Relaxed surfaces of La5As4S3Ba2 (I4/mmm)

Miller indices refer to the conventional cell with roughly a = 4.4 Å, c = 43.5 Å. A slab's termination, or an adsorbate's site, needn't be the most stable one. Unless it was free, the lattice is the bulk crystal's, which may come from another functional.

A (001) slab with Ba2S2 beyond the crystal's formula (4 As, 4 Ba, 5 La and 5 S atoms), relaxed in r2SCAN:
18
Lattice="4.3899 0 0 0 4.3899 0 0 0 41.0645" pbc="T T F"
S 0 0 8.028
Ba 2.195 2.195 8.066
Ba 0 0 11.228
S 2.195 2.195 11.322
La 2.195 2.195 14.413
As 0 0 14.478
La 0 0 17.5
As 2.195 2.195 17.527
S 0 0 20.532
La 2.195 2.195 20.532
As 2.195 2.195 23.537
La 0 0 23.564
As 0 0 26.586
La 2.195 2.195 26.652
S 2.195 2.195 29.743
Ba 0 0 29.836
S 0 0 33.037
Ba 2.195 2.195 32.999

A (001) slab (4 As, 2 Ba, 5 La and 3 S atoms), relaxed in r2SCAN:
14
Lattice="4.3899 0 0 0 4.3899 0 0 0 34.4317" pbc="T T F"
Ba 0 0 7.945
S 2.195 2.195 8.089
As 0 0 11.142
La 2.195 2.195 11.093
La 0 0 14.182
As 2.195 2.195 14.209
S 0 0 17.216
La 2.195 2.195 17.216
La 0 0 20.25
As 2.195 2.195 20.223
As 0 0 23.29
La 2.195 2.195 23.339
S 2.195 2.195 26.343
Ba 0 0 26.487

A (001) slab with LaS beyond the crystal's formula (4 As, 2 Ba, 6 La and 4 S atoms), relaxed in r2SCAN:
16
Lattice="4.3899 0 0 0 4.3899 0 0 0 37.6145" pbc="T T F"
S 2.195 2.195 7.896
La 0 0 8.067
As 0 0 10.92
La 2.195 2.195 10.957
La 0 0 14.047
As 2.195 2.195 13.981
S 0 0 17.087
Ba 2.195 2.195 17.226
Ba 0 0 20.388
S 2.195 2.195 20.527
As 0 0 23.633
La 2.195 2.195 23.567
La 0 0 26.658
As 2.195 2.195 26.695
La 2.195 2.195 29.547
S 0 0 29.719

A (001) slab with Ba4S2 beyond the crystal's formula (8 As, 8 Ba, 10 La and 8 S atoms), relaxed in r2SCAN:
34
Lattice="4.3899 0 0 0 8.7797 0 0 0 41.0645" pbc="T T F"
S 0 0 8
Ba 2.195 2.139 8.08
Ba 2.195 6.641 8.08
S 2.195 2.201 11.182
S 2.195 6.579 11.182
Ba 0 0 11.279
Ba 0 4.39 11.306
As 0 0 14.47
La 2.195 2.191 14.458
As 0 4.39 14.463
La 2.195 6.589 14.458
La 0 0 17.511
As 2.195 2.195 17.524
La 0 4.39 17.51
As 2.195 6.584 17.524
S 0 0 20.535
La 2.195 2.195 20.532
S 0 4.39 20.53
La 2.195 6.585 20.532
As 2.195 2.195 23.54
As 2.195 6.585 23.54
La 0 0 23.554
La 0 4.39 23.553
As 0 0 26.602
La 2.195 2.199 26.606
As 0 4.39 26.594
La 2.195 6.581 26.606
Ba 0 0 29.758
Ba 0 4.39 29.786
S 2.195 2.189 29.883
S 2.195 6.591 29.883
Ba 2.195 2.251 32.984
Ba 2.195 6.529 32.984
S 0 4.39 33.064
